Relaxed structures from a DFT study of these cases:
- an O vacancy with added N near the interface of amorphous HfO2 on amorphous In2O3
- an O vacancy near the interface of amorphous HfO2 on amorphous In2O3

They can include metastable forms and reference structures, such as a clean host or a free molecule. Learned potentials proposed many of the starting structures, and made any amorphous part.

A periodic cell (Hf40In52NO157, net moment 1 μB), relaxed in r2SCAN:
250
Lattice="11 0 0 0 11 0 0 0 26.2338" pbc="T T T"
O 7.641 3.604 0.011
Hf 7.499 8.018 -0.001
O 0.002 9.55 0.119
O 1.485 1.058 0.167
O 9.395 7.042 0.165
In 9.349 10.908 0.347
Hf 5.631 5.295 0.37
O 5.676 9.315 0.369
O 7.421 0.845 0.549
O 3.904 6.268 0.514
In 1.808 5.605 0.763
O 2.534 3.622 0.939
O 10.574 4.528 0.862
O 2.813 9.916 0.967
In 0.606 2.709 1.172
In 3.897 8.18 1.308
In 5.568 0.243 1.4
O 6.611 6.931 1.478
O 8.55 9.253 1.506
O 3.758 1.318 1.688
O 9.849 1.588 1.671
In 10.861 8.417 1.923
In 7.905 2.717 1.961
O 1.812 7.52 2.063
O 5.51 4.535 2.177
In 2.15 0.168 2.479
O 6.093 1.929 2.626
In 4.177 3.044 2.768
O 1.204 5.064 2.861
In 10.11 5.243 3.01
O 1.296 1.99 3.125
O 8.125 4.61 3.076
O 0.287 10.181 3.15
O 4.367 7.471 3.347
In 7.511 9.207 3.256
O 5.642 10.172 3.298
In 6.371 6.002 3.415
O 10.043 7.31 3.503
In 10.297 1.33 3.79
In 2.412 6.521 3.861
O 8.3 1.93 3.98
O 3.491 4.507 4.217
O 10.404 3.49 4.348
O 7.242 7.586 4.402
O 2.788 10.603 4.474
In 6.399 0.955 4.55
In 1.499 3.688 4.578
O 4.413 2.027 4.672
In 4.356 9.069 4.809
O 7.99 10.415 4.874
In 8.321 3.697 5.213
In 0.948 9.705 5.171
O 2.357 8.104 5.318
O 6.389 5.095 5.366
In 9.052 7.469 5.493
O 1.356 5.625 5.635
O 10.736 0.514 5.658
In 4.813 3.775 5.819
O 9.254 5.473 5.76
In 3.276 0.93 6.117
O 6.785 2.475 6.13
O 5.204 10.76 6.163
O 1.843 2.564 6.311
O 10.43 8.852 6.387
O 4.74 7.956 6.599
In 9.054 10.503 6.626
In 2.714 6.74 7.03
In 10.814 5.034 7.056
In 6.139 6.379 7.106
O 7.714 7.915 7.12
O 4.28 5.245 7.305
O 9.809 3.138 7.411
In 0.38 1.618 7.494
O 4.262 2.388 7.461
O 1.942 10.89 7.501
In 6.097 1.419 7.776
In 5.819 9.371 7.842
O 7.49 10.808 8.057
O 1.649 5.045 8.19
O 10.213 0.074 8.353
O 10.202 6.551 8.39
In 3.043 3.638 8.589
O 7.369 5.196 8.595
O 1.799 7.725 8.601
In 0.399 9.224 8.588
O 4.776 10.991 8.939
In 8.337 7.217 9.072
O 6.043 7.694 9.091
O 1.584 2.159 9.344
In 8.78 3.532 9.28
In 2.723 0.325 9.523
O 6.698 2.431 9.525
O 9.598 8.905 9.719
In 0.8 6.083 9.783
O 10.513 4.384 10.003
In 8.716 10.859 9.979
In 6.095 4.535 10.149
O 4.114 4.154 10.257
O 1.409 9.995 10.395
O 9.373 1.853 10.602
In 5.663 0.866 10.754
O 6.715 10.041 10.842
In 0.413 2.902 11.103
O 7.957 7.346 11.193
In 5.723 8.042 11.152
O 3.685 1.053 11.288
O 7.871 4.313 11.292
O 3.606 7.495 11.29
O 0.497 7.226 11.489
O 1.709 4.819 11.553
O 5.764 5.936 11.73
In 9.711 8.332 11.835
In 2.026 8.684 11.887
In 3.692 5.474 11.978
O 9.046 10.359 12.067
In 8.317 2.641 12.403
O 6.718 1.288 12.461
In 7.699 5.903 12.747
O 1.099 1.765 12.801
In 3.18 2.178 12.944
O 10.253 3.747 12.878
In 0.263 5.585 12.997
O 4.402 3.779 13.18
O 5.825 8.729 13.193
In 7.138 10.342 13.156
O 0.224 9.109 13.339
O 9.518 6.853 13.442
O 3.13 9.177 13.594
In 10.259 10.911 13.652
O 9.261 1.677 14.029
O 7.176 3.545 14.184
O 4.012 6.196 14.225
O 1.516 4.18 14.336
Hf 0.174 2.765 14.585
O 6.738 6.081 14.596
O 8.782 9.478 14.635
O 3.682 1.105 14.653
Hf 4.529 8.208 14.748
Hf 5.386 4.406 14.835
O 0.82 6.602 14.79
In 2.245 10.55 14.846
O 6.868 0.448 15.157
O 0.515 0.682 15.182
Hf 10.473 8.085 15.17
Hf 7.933 2.291 15.618
Hf 2.453 5.635 15.578
O 9.677 3.692 15.66
O 6.23 8.537 15.833
O 1.192 8.992 15.78
O 3.579 3.972 16.006
O 3.86 9.891 16.154
Hf 4.929 0.728 16.266
O 5.881 2.708 16.305
O 9.206 6.596 16.285
O 3.352 7.344 16.393
Hf 7.143 6.901 16.452
Hf 8.057 10.147 16.486
O 9.153 0.885 16.572
O 0.916 2.592 16.681
O 5.697 5.442 16.73
O 9.974 9.347 16.881
Hf 9.365 4.793 17.283
Hf 0.087 0.928 17.428
O 1.755 5.246 17.439
Hf 2.263 8.681 17.445
O 8.031 3.278 17.501
O 6.273 10.824 17.52
O 3.752 1.356 17.782
Hf 2.579 3.289 17.776
O 7.793 8.429 17.808
O 1.51 10.611 17.897
Hf 6.216 4.046 18.02
O 0.61 7.644 18.138
O 7.622 5.671 18.258
O 4.323 3.843 18.684
O 10.548 4.554 18.811
Hf 9.859 8.678 18.829
O 8.542 10.467 18.778
O 10.104 1.623 19.101
O 1.573 1.863 19.115
Hf 6.649 9.73 19.137
O 3.048 9.233 19.283
Hf 1.101 5.989 19.362
Hf 2.966 0.302 19.466
O 5.842 7.942 19.497
O 2.06 4.164 19.706
N 3.095 6.681 19.737
O 9.002 7.239 19.956
O 4.963 10.547 19.972
O 6.173 4.523 20.11
Hf 0.182 3.049 20.181
Hf 7.123 6.439 20.227
O 10.436 9.915 20.314
Hf 4.03 4.956 20.382
Hf 8.963 0.57 20.495
O 7.077 1.674 20.691
O 0.411 7.431 20.682
Hf 4.19 8.4 20.805
O 7.334 10.176 21.065
O 3.758 1.365 21.197
O 1.839 10.692 21.243
O 0.161 4.912 21.275
O 9.467 2.495 21.377
O 8.34 5.136 21.36
O 5.221 6.558 21.416
Hf 5.638 0.581 21.739
Hf 7.375 3.39 21.84
Hf 0.777 9.058 21.798
Hf 9.848 6.461 21.871
O 7.55 7.616 22.02
O 0.932 2.515 22.052
O 3.148 4.525 22.068
O 2.663 7.982 22.091
O 4.873 9.671 22.429
O 9.287 0.111 22.459
Hf 2.321 1.118 22.694
O 9.929 8.457 22.655
O 5.608 2.352 22.896
O 6.255 4.686 23.015
Hf 8.064 9.47 22.969
Hf 1.215 4.396 23.131
O 0.628 6.412 23.234
Hf 10.095 1.817 23.378
Hf 6.327 6.648 23.357
O 6.74 0.078 23.629
O 8.181 2.882 23.569
Hf 4.363 4.149 23.686
O 0.69 0.569 23.855
O 2.841 2.707 23.922
O 9.189 6.251 23.87
O 1.081 8.935 23.896
O 4.467 6.319 23.957
Hf 2.53 7.17 24.072
O 3.237 0.061 24.16
O 10.722 3.651 24.25
O 6.518 8.518 24.291
O 2.458 5.112 24.548
Hf 5.005 9.982 24.571
Hf 10.437 7.781 24.739
O 8.825 9.196 24.922
O 9.1 1.193 25.001
Hf 7.075 1.821 24.961
O 3.446 8.705 25.066
O 6.948 6.199 25.308
Hf 1.741 10.239 25.392
O 5.173 0.888 25.543
In 9.2 4.838 25.471
O 4.987 3.66 25.552
O 1.143 7.098 25.691
In 3.375 2.088 25.917

A periodic cell (Hf40In52NO157, charge +1), relaxed in r2SCAN:
250
Lattice="11 0 0 0 11 0 0 0 26.2338" pbc="T T T"
O 10.893 9.474 0.006
Hf 7.722 8.123 0.213
Hf 5.604 5.473 0.347
O 9.534 7.131 0.263
O 5.846 9.448 0.269
O 0.013 4.564 0.394
O 3.908 6.434 0.519
O 1.073 0.819 0.572
In 1.821 5.692 0.584
In 9.85 0.217 0.653
O 7.744 0.856 0.752
O 2.732 3.675 0.997
O 2.801 9.672 1.115
In 5.738 0.33 1.4
In 0.772 2.906 1.416
In 4.313 8.275 1.415
O 3.791 1.263 1.603
O 6.519 7.156 1.636
O 8.676 9.323 1.667
O 9.912 1.985 1.893
In 10.732 8.313 1.904
In 7.935 2.863 2.056
O 5.591 4.594 2.122
O 1.532 7.25 2.073
In 2.129 0.145 2.455
O 6.108 2.008 2.641
In 4.194 3.062 2.706
O 1.016 4.756 2.891
O 8.26 4.718 3.043
O 0.201 10.18 3.055
O 5.631 10.153 3.229
O 1.378 1.952 3.29
In 7.5 9.175 3.338
O 4.267 7.488 3.394
In 6.5 5.934 3.463
In 10.158 5.337 3.623
In 2.366 6.433 3.789
O 10.051 7.459 3.757
In 10.295 1.431 3.919
O 8.254 1.988 4.095
O 3.503 4.507 4.178
O 7.173 7.571 4.503
O 2.677 10.55 4.499
In 6.339 0.941 4.569
O 4.346 1.99 4.649
In 1.578 3.603 4.661
O 10.435 3.419 4.771
In 4.236 9.039 4.846
O 7.894 10.428 4.94
In 0.786 9.572 5.026
O 2.24 8.039 5.275
O 6.409 5.001 5.418
In 8.291 3.579 5.502
O 1.271 5.585 5.564
O 10.718 0.46 5.689
O 9.223 5.485 5.67
In 8.96 7.514 5.668
In 4.794 3.704 5.819
In 3.197 0.86 6.129
O 6.688 2.378 6.218
O 5.095 10.675 6.164
O 1.835 2.553 6.441
O 10.365 8.892 6.474
O 4.609 7.898 6.635
In 8.989 10.55 6.66
In 10.755 4.931 7.005
In 2.616 6.728 6.991
In 6.011 6.326 7.142
O 4.168 5.183 7.242
O 7.567 7.887 7.189
O 9.632 3.096 7.421
In 0.323 1.584 7.522
O 4.207 2.322 7.468
O 1.874 10.884 7.602
In 5.998 1.349 7.868
In 5.719 9.31 7.872
O 1.558 5.023 8.136
O 7.4 10.75 8.081
O 10.068 6.472 8.274
O 10.115 0.104 8.393
In 2.961 3.607 8.528
O 7.272 5.137 8.582
O 1.692 7.705 8.577
In 0.363 9.277 8.566
O 4.702 10.932 9.005
In 8.255 7.157 9.083
O 5.929 7.626 9.116
In 8.686 3.485 9.317
O 1.501 2.16 9.356
In 2.653 0.331 9.582
O 6.63 2.367 9.597
In 0.676 6.086 9.69
O 9.551 8.853 9.687
O 10.425 4.383 9.97
In 8.611 10.797 9.977
O 4.033 4.155 10.191
In 6.021 4.478 10.162
O 1.319 9.995 10.447
O 9.337 1.796 10.628
In 5.582 0.8 10.845
O 6.663 9.986 10.863
In 0.352 2.909 11.059
O 7.901 7.293 11.183
O 3.558 7.429 11.246
In 5.669 7.99 11.172
O 3.601 1.086 11.323
O 7.827 4.268 11.269
O 0.441 7.161 11.438
O 1.654 4.732 11.532
O 5.718 5.878 11.743
In 9.665 8.27 11.8
In 1.98 8.598 11.842
In 3.633 5.42 11.936
O 9.003 10.287 12.049
In 8.269 2.595 12.391
O 6.706 1.212 12.498
O 0.977 1.634 12.72
In 7.661 5.842 12.741
O 10.224 3.683 12.86
In 0.203 5.523 12.931
In 3.061 2.224 12.974
O 4.398 3.732 13.132
In 10.504 0.068 13.197
O 5.793 8.681 13.205
In 7.162 10.262 13.201
O 0.173 9.098 13.28
O 9.483 6.801 13.401
O 3.085 9.069 13.549
O 9.241 1.582 13.987
O 7.187 3.581 14.118
O 3.98 6.126 14.182
O 1.542 4.011 14.267
O 3.608 1.037 14.582
Hf 0.119 2.687 14.603
O 6.708 6.088 14.581
O 0.796 6.577 14.654
Hf 4.499 8.115 14.721
O 8.664 9.261 14.701
Hf 5.367 4.411 14.782
In 2.203 10.464 14.757
O 6.827 0.373 15.12
O 0.441 0.57 15.073
Hf 10.412 8.089 15.091
Hf 7.877 2.248 15.536
Hf 2.356 5.594 15.509
O 9.677 3.655 15.622
O 1.126 8.962 15.761
O 6.119 8.452 15.893
O 3.585 3.966 15.955
O 3.78 9.798 16.095
Hf 4.869 0.663 16.187
O 5.861 2.646 16.197
O 9.25 6.572 16.268
Hf 7.144 6.865 16.441
O 3.25 7.248 16.352
Hf 7.98 10.102 16.462
O 9.012 0.881 16.566
O 0.903 2.361 16.669
O 5.684 5.399 16.708
O 10.017 9.559 16.91
Hf 10.94 0.646 17.248
O 1.504 5.057 17.248
Hf 9.406 4.754 17.251
O 8.021 3.259 17.409
Hf 2.281 8.675 17.383
O 6.169 10.723 17.469
O 3.569 1.192 17.582
Hf 2.582 3.212 17.582
O 7.844 8.399 17.757
Hf 6.231 3.99 17.964
O 1.468 10.571 18.04
O 0.59 7.638 18.111
O 7.657 5.625 18.221
O 4.472 3.281 18.583
O 10.571 4.423 18.805
Hf 9.824 8.682 18.782
O 8.401 10.433 18.809
O 10.278 1.449 19.054
Hf 6.497 9.681 19.133
O 3.176 9.006 19.225
O 1.829 2.188 19.277
Hf 0.964 5.985 19.287
Hf 2.946 0.269 19.432
O 5.826 7.809 19.354
O 2.594 4.583 19.494
N 3.029 5.991 19.47
O 9.119 7.136 19.855
O 4.95 10.772 19.903
O 6.19 4.431 20.073
Hf 0.187 2.96 20.195
Hf 7.179 6.384 20.19
O 10.413 9.865 20.283
Hf 8.976 0.566 20.423
Hf 3.966 7.484 20.448
O 7.231 1.763 20.613
Hf 4.258 3.595 20.561
O 0.511 7.436 20.686
O 3.74 1.673 20.921
O 0.325 4.899 21.148
O 7.176 10.193 21.064
O 1.901 10.784 21.198
O 9.579 2.452 21.335
O 8.461 5.115 21.288
O 5.478 6.617 21.472
Hf 5.673 0.73 21.596
Hf 0.862 9.112 21.738
Hf 7.499 3.458 21.848
Hf 9.902 6.531 21.869
O 1.101 2.478 22.02
O 3.255 4.612 21.973
O 7.824 7.566 21.96
O 2.803 8.012 22.009
O 5.465 2.811 22.201
O 9.329 0.115 22.385
O 10.027 8.515 22.657
O 4.266 10.869 22.75
Hf 2.513 1.055 22.849
Hf 8.067 9.538 22.888
Hf 1.346 4.433 23.016
O 6.489 4.773 23.19
O 0.649 6.426 23.208
Hf 10.258 1.759 23.316
Hf 6.503 6.785 23.365
O 6.804 0.297 23.521
O 8.248 2.752 23.53
Hf 4.468 4.382 23.64
O 6.191 8.81 23.642
O 0.837 0.573 23.831
O 3.027 2.795 23.846
O 1.191 9.017 23.806
O 9.21 6.272 23.897
O 4.582 6.425 23.939
O 10.769 3.651 23.992
Hf 2.649 7.3 23.994
O 2.534 5.216 24.482
Hf 5.051 10.271 24.555
Hf 10.49 7.858 24.699
O 8.599 9.001 24.805
O 3.164 0.408 24.881
O 3.547 8.885 24.923
O 9.389 1.104 25.042
Hf 7.457 1.757 25.127
In 9.419 4.738 25.33
O 6.9 6.544 25.406
O 5.013 3.867 25.526
O 5.51 1.106 25.589
O 1.301 7.349 25.596
Hf 1.802 10.072 25.566
In 3.569 2.225 25.895
O 7.857 3.584 26.193

A periodic cell (Hf40In52NO157, charge +1), relaxed in r2SCAN:
250
Lattice="11 0 0 0 11 0 0 0 26.2338" pbc="T T T"
O 10.906 9.519 0.01
Hf 5.401 5.648 0.198
Hf 7.689 8.194 0.236
O 5.845 9.547 0.23
O 9.517 7.209 0.3
O 10.896 4.601 0.444
O 3.707 6.622 0.442
O 1.041 0.889 0.522
In 9.808 0.238 0.631
O 7.725 0.868 0.733
In 1.672 5.764 0.813
O 2.658 3.751 0.905
O 2.789 9.807 1.084
In 0.729 2.905 1.328
In 5.707 0.416 1.368
In 4.264 8.39 1.458
O 3.765 1.373 1.559
O 6.327 7.308 1.602
O 8.642 9.365 1.692
O 9.881 1.999 1.868
In 10.69 8.411 1.93
In 7.928 2.918 2.005
O 5.446 4.731 1.974
O 1.522 7.441 2.16
In 2.117 0.223 2.452
O 6.088 2.11 2.601
In 4.174 3.15 2.67
O 8.203 4.82 2.9
O 1.022 4.906 2.862
O 0.161 10.289 3.069
O 1.358 2.042 3.228
O 5.577 10.244 3.199
In 7.42 9.245 3.342
In 6.424 5.977 3.377
O 4.211 7.567 3.432
In 10.092 5.371 3.558
O 10.04 7.489 3.752
In 10.267 1.469 3.893
In 2.32 6.542 3.859
O 8.227 2.076 4.075
O 3.482 4.56 4.159
O 7.153 7.587 4.442
In 6.316 1.021 4.546
O 2.645 10.616 4.486
O 4.334 2.039 4.623
In 1.559 3.666 4.627
O 10.421 3.485 4.678
In 4.194 9.101 4.891
O 7.856 10.499 4.928
In 0.761 9.654 5.046
O 6.392 5.032 5.357
O 2.209 8.125 5.354
In 8.278 3.613 5.534
O 9.214 5.512 5.647
O 1.285 5.627 5.579
In 8.935 7.545 5.621
O 10.674 0.522 5.685
In 4.774 3.747 5.803
In 3.179 0.914 6.124
O 6.669 2.413 6.229
O 5.062 10.712 6.163
O 1.799 2.585 6.4
O 10.329 8.93 6.459
O 4.606 7.929 6.655
In 8.96 10.583 6.659
In 10.755 4.979 6.995
In 2.627 6.763 7.033
In 6.019 6.345 7.124
O 4.177 5.216 7.237
O 7.568 7.893 7.161
O 9.63 3.137 7.397
In 0.316 1.609 7.526
O 4.188 2.357 7.455
O 1.861 10.915 7.594
In 5.978 1.378 7.881
In 5.708 9.34 7.892
O 1.562 5.04 8.135
O 7.38 10.77 8.077
O 10.072 6.472 8.299
O 10.102 0.126 8.39
In 2.958 3.627 8.547
O 7.282 5.141 8.575
O 1.677 7.718 8.603
In 0.358 9.297 8.569
O 4.692 10.959 9.017
In 8.257 7.176 9.072
O 5.957 7.642 9.109
In 8.701 3.493 9.333
O 1.5 2.171 9.354
In 2.65 0.349 9.601
O 6.622 2.372 9.61
In 0.681 6.07 9.711
O 9.557 8.863 9.685
O 10.452 4.355 9.984
In 8.611 10.802 9.998
O 4.047 4.181 10.182
In 6.039 4.476 10.165
O 1.336 9.987 10.444
O 9.329 1.799 10.626
O 6.67 9.995 10.847
In 5.573 0.809 10.883
In 0.358 2.871 11.092
O 7.931 7.293 11.179
O 3.578 7.41 11.243
In 5.682 7.988 11.165
O 7.837 4.249 11.296
O 3.591 1.117 11.35
O 0.473 7.136 11.458
O 1.676 4.704 11.552
O 5.739 5.882 11.729
In 9.701 8.256 11.801
In 2.01 8.592 11.84
In 3.661 5.396 11.961
O 9.042 10.27 12.063
In 8.292 2.572 12.427
O 6.74 1.175 12.515
O 0.96 1.57 12.748
In 7.678 5.851 12.729
O 10.241 3.659 12.88
In 0.242 5.487 12.96
In 3.041 2.219 13.058
O 4.47 3.673 13.114
O 5.846 8.645 13.194
In 7.204 10.234 13.217
O 0.221 9.028 13.294
In 10.511 10.976 13.319
O 9.52 6.774 13.405
O 3.13 9.033 13.549
O 9.282 1.542 14.018
O 7.223 3.467 14.175
O 1.623 3.894 14.244
O 3.971 6.053 14.171
O 3.657 0.98 14.611
Hf 0.134 2.635 14.609
O 6.713 6.002 14.564
Hf 4.542 8.066 14.711
O 8.749 9.259 14.687
Hf 5.417 4.281 14.796
O 0.782 6.369 14.795
In 2.256 10.387 14.824
Hf 10.446 7.996 15.111
O 6.903 0.321 15.156
O 0.524 0.52 15.155
Hf 2.467 5.47 15.547
Hf 7.955 2.178 15.61
O 9.7 3.632 15.643
O 1.206 8.778 15.719
O 6.19 8.405 15.849
O 3.602 3.798 15.93
O 3.876 9.721 16.083
Hf 4.939 0.586 16.192
O 5.923 2.574 16.258
O 9.241 6.522 16.258
O 3.39 7.153 16.347
Hf 7.16 6.808 16.428
Hf 8.086 10.039 16.485
O 9.148 0.796 16.587
O 0.886 2.436 16.63
O 5.716 5.327 16.701
O 10.072 9.36 16.912
Hf 9.417 4.733 17.277
Hf 0.103 0.694 17.382
Hf 2.278 8.461 17.38
O 8.075 3.21 17.467
O 1.921 5.088 17.488
O 6.252 10.678 17.492
O 3.671 1.123 17.638
Hf 2.593 3.039 17.641
O 7.833 8.327 17.774
O 1.569 10.339 17.873
Hf 6.283 3.962 17.987
O 7.677 5.593 18.233
O 0.69 7.423 18.183
O 4.441 3.39 18.532
O 10.654 4.437 18.768
Hf 9.938 8.587 18.808
O 8.485 10.325 18.823
O 1.48 1.552 18.947
O 10.067 1.505 19.006
Hf 6.572 9.602 19.114
O 3.134 8.775 19.271
Hf 2.91 0.053 19.372
Hf 1.226 5.754 19.425
O 5.83 7.766 19.438
O 2.104 3.747 19.626
O 9.124 7.118 19.883
O 4.922 10.597 19.91
Hf 0.225 2.858 20.085
O 6.169 4.462 20.061
Hf 7.188 6.374 20.208
O 10.535 9.837 20.248
Hf 8.914 0.573 20.398
Hf 4.125 3.652 20.45
N 3.245 5.809 20.371
O 7.18 1.767 20.546
O 3.675 1.645 20.736
O 0.59 7.366 20.735
Hf 4.107 7.641 20.738
O 7.169 10.218 21.04
O 0.284 4.869 21.167
O 1.962 10.686 21.212
O 9.546 2.474 21.296
O 8.438 5.121 21.325
Hf 5.604 0.739 21.481
O 3.183 5.052 21.7
O 5.591 6.622 21.65
Hf 7.467 3.454 21.803
Hf 0.874 9.052 21.776
Hf 9.904 6.534 21.854
O 1.027 2.417 21.961
O 7.869 7.623 21.954
O 5.363 2.886 22.081
O 2.85 8.045 22.227
O 9.337 0.106 22.335
O 10.043 8.529 22.673
O 4.268 10.912 22.715
Hf 2.497 1.075 22.752
Hf 8.056 9.561 22.878
Hf 1.262 4.432 23.001
Hf 10.23 1.756 23.248
O 6.537 4.736 23.233
O 0.509 6.378 23.284
O 6.793 0.298 23.48
O 8.235 2.713 23.469
O 3.005 2.944 23.529
Hf 6.72 6.748 23.45
Hf 4.502 4.46 23.557
O 6.199 8.787 23.661
O 0.843 0.559 23.785
O 9.044 6.3 23.883
O 1.169 8.979 23.902
O 10.75 3.639 24.012
O 4.75 6.418 24.191
Hf 2.689 7.325 24.196
O 2.608 5.249 24.281
Hf 5.082 10.312 24.523
Hf 10.47 7.87 24.726
O 3.152 0.57 24.803
O 8.574 9.016 24.807
O 9.385 1.065 24.987
O 3.532 9.014 24.959
Hf 7.466 1.751 25.085
In 9.358 4.769 25.314
O 4.952 3.924 25.426
O 5.503 1.171 25.544
O 6.991 6.513 25.514
Hf 1.772 10.23 25.513
O 1.223 7.236 25.637
In 3.575 2.321 25.84
O 7.878 3.528 26.13

A periodic cell (Hf40In52NO157, charge +1), relaxed in r2SCAN:
250
Lattice="11 0 0 0 11 0 0 0 26.2338" pbc="T T T"
Hf 7.502 8.053 0.033
O 1.487 1.112 0.09
O 0.008 9.568 0.118
O 9.404 7.08 0.184
Hf 5.46 5.418 0.281
In 9.355 10.926 0.335
O 5.687 9.387 0.378
O 7.438 0.854 0.549
O 3.745 6.377 0.482
O 2.516 3.676 0.93
O 10.59 4.562 0.878
In 1.702 5.643 0.86
O 2.792 9.95 0.999
In 0.607 2.723 1.158
In 5.572 0.307 1.401
In 3.893 8.238 1.367
O 6.479 7.039 1.477
O 8.554 9.267 1.524
O 3.743 1.357 1.674
O 9.868 1.597 1.662
In 7.925 2.72 1.929
In 10.817 8.454 1.942
O 5.431 4.616 2.077
O 1.752 7.557 2.116
In 2.167 0.196 2.521
O 6.088 1.999 2.618
In 4.176 3.085 2.746
O 1.169 5.078 2.919
O 8.108 4.606 3.045
O 1.297 2.01 3.119
In 10.087 5.262 3.129
In 7.462 9.2 3.25
O 0.272 10.22 3.16
O 5.615 10.204 3.287
In 6.37 5.981 3.371
O 4.317 7.503 3.37
O 10.006 7.349 3.524
In 10.294 1.319 3.782
In 2.387 6.543 3.894
O 8.293 1.92 3.957
O 3.49 4.511 4.213
O 10.404 3.455 4.387
O 7.197 7.57 4.388
In 6.386 0.959 4.535
O 2.766 10.602 4.498
In 1.51 3.67 4.587
O 4.394 2.016 4.657
In 4.336 9.076 4.837
O 7.969 10.403 4.865
In 8.298 3.675 5.207
In 0.918 9.695 5.17
O 6.388 5.07 5.34
O 2.33 8.114 5.36
In 9.015 7.484 5.492
O 9.287 5.471 5.641
O 1.366 5.614 5.645
O 10.735 0.521 5.667
In 4.81 3.756 5.806
In 3.274 0.92 6.132
O 6.782 2.45 6.129
O 5.182 10.737 6.162
O 1.852 2.568 6.346
O 10.406 8.855 6.397
O 4.717 7.938 6.613
In 9.048 10.517 6.61
In 10.8 5.016 7.01
In 6.116 6.355 7.086
In 2.704 6.738 7.051
O 7.687 7.879 7.111
O 4.263 5.224 7.29
O 9.807 3.132 7.418
In 0.376 1.604 7.505
O 4.275 2.369 7.453
O 1.934 10.879 7.538
In 6.098 1.397 7.785
In 5.814 9.358 7.84
O 7.485 10.786 8.025
O 1.623 5.031 8.19
O 10.177 6.517 8.338
O 10.202 0.064 8.364
In 3.021 3.616 8.541
O 7.36 5.161 8.568
O 1.784 7.719 8.631
In 0.405 9.239 8.598
In 8.331 7.182 9.049
O 4.78 10.975 8.954
O 6.033 7.668 9.071
In 8.778 3.501 9.282
O 1.588 2.137 9.358
In 2.729 0.294 9.55
O 6.725 2.385 9.536
O 9.607 8.868 9.72
In 0.753 6.077 9.754
O 10.471 4.398 10.038
In 8.703 10.82 9.97
In 6.1 4.486 10.123
O 4.118 4.086 10.212
O 1.403 9.98 10.464
O 9.413 1.805 10.617
In 5.691 0.823 10.788
O 6.789 10.039 10.778
In 0.428 2.903 11.075
In 5.782 8.021 11.114
O 7.952 7.285 11.167
O 3.703 0.961 11.324
O 7.866 4.266 11.282
O 3.659 7.458 11.357
O 1.697 4.752 11.536
O 0.496 7.182 11.493
O 5.755 5.884 11.699
In 9.695 8.281 11.824
In 3.686 5.37 11.91
In 2.051 8.613 11.91
O 9.082 10.318 12.101
In 8.361 2.616 12.399
O 6.762 1.264 12.496
O 1.065 1.647 12.76
In 7.656 5.842 12.757
O 10.277 3.665 12.88
In 3.179 2.079 12.965
In 0.218 5.522 12.956
O 4.445 3.638 13.137
O 5.93 8.764 13.116
In 10.59 0.079 13.276
O 0.22 9.098 13.336
In 7.253 10.362 13.262
O 9.472 6.81 13.419
O 3.193 9.019 13.662
O 9.29 1.605 14.034
O 3.921 5.981 14.092
O 7.24 3.725 14.187
O 1.504 4.082 14.316
O 6.484 6.305 14.491
Hf 4.708 7.871 14.493
O 3.727 0.993 14.644
Hf 0.167 2.698 14.675
O 0.775 6.6 14.687
Hf 5.318 4.386 14.803
O 8.697 9.321 14.798
In 2.321 10.426 14.868
O 0.57 0.585 15.14
Hf 10.435 8.101 15.127
O 6.905 0.478 15.196
Hf 2.36 5.615 15.516
Hf 7.931 2.347 15.582
O 9.713 3.715 15.656
O 1.152 8.948 15.82
O 5.972 8.492 15.91
O 3.558 3.986 15.994
O 9.19 6.637 16.229
O 3.336 7.324 16.196
Hf 4.906 0.736 16.325
O 5.874 2.728 16.255
Hf 7.123 6.985 16.429
O 3.663 10.05 16.53
Hf 8.114 10.265 16.544
O 9.159 1.017 16.609
O 0.928 2.426 16.738
O 5.735 5.458 16.657
O 10.101 9.672 17.024
Hf 9.368 4.84 17.26
O 1.57 5.204 17.309
Hf 0.06 0.696 17.402
Hf 2.35 8.637 17.361
O 8.019 3.339 17.458
O 6.27 10.858 17.544
O 7.83 8.497 17.741
O 3.786 1.482 17.823
Hf 2.551 3.361 17.757
Hf 6.203 4.102 17.993
O 0.539 7.665 18.107
O 7.616 5.734 18.226
O 1.589 10.489 18.23
O 4.303 3.963 18.637
O 10.49 4.557 18.823
O 8.487 10.499 18.823
Hf 9.913 8.74 18.887
O 10.246 1.528 19.104
Hf 6.6 9.713 19.137
O 1.717 2.001 19.273
Hf 1.007 6.059 19.336
O 3.062 8.254 19.383
Hf 2.977 0.471 19.475
N 3.017 6.794 19.511
O 5.889 7.908 19.522
O 2.07 4.346 19.641
O 9.039 7.25 19.942
O 4.759 10.333 19.923
O 6.15 4.593 20.086
Hf 0.182 3.084 20.169
Hf 7.162 6.455 20.222
Hf 4.008 5.154 20.287
O 10.427 9.953 20.386
Hf 8.963 0.593 20.484
O 7.053 1.693 20.655
O 0.43 7.497 20.712
Hf 4.293 8.396 21.052
O 7.256 10.2 21.065
O 3.822 1.382 21.219
O 1.988 10.606 21.208
O 9.469 2.523 21.313
O 0.157 4.958 21.262
O 8.356 5.16 21.374
O 5.225 6.601 21.484
Hf 5.666 0.614 21.776
Hf 7.39 3.402 21.807
Hf 9.851 6.507 21.897
Hf 0.832 9.073 21.866
O 0.943 2.538 22.032
O 3.2 4.562 21.991
O 7.583 7.645 22.022
O 2.709 7.971 22.225
O 9.23 0.161 22.452
O 4.904 9.724 22.485
Hf 2.339 1.127 22.691
O 9.949 8.505 22.692
O 5.666 2.334 22.923
O 6.278 4.677 22.974
Hf 8.071 9.501 22.988
Hf 1.228 4.436 23.087
O 0.564 6.426 23.28
Hf 10.106 1.847 23.356
Hf 6.525 6.591 23.441
O 8.21 2.878 23.517
Hf 4.378 4.182 23.625
O 6.753 0.078 23.652
O 0.691 0.529 23.754
O 2.863 2.72 23.878
O 9.066 6.306 23.865
O 1.109 8.927 23.953
O 4.628 6.285 24.12
O 3.25 0.081 24.166
O 10.734 3.689 24.215
Hf 2.584 7.176 24.184
O 6.528 8.505 24.318
O 2.511 5.127 24.462
Hf 5.037 10.024 24.626
Hf 10.442 7.819 24.762
O 8.821 9.239 24.939
O 9.142 1.216 24.986
Hf 7.11 1.865 24.958
O 3.478 8.746 25.115
O 7.019 6.171 25.406
Hf 1.762 10.267 25.413
O 5.189 0.946 25.547
O 4.981 3.705 25.524
In 9.215 4.875 25.493
O 1.132 7.087 25.707
In 3.383 2.151 25.899
O 7.73 3.537 26.188
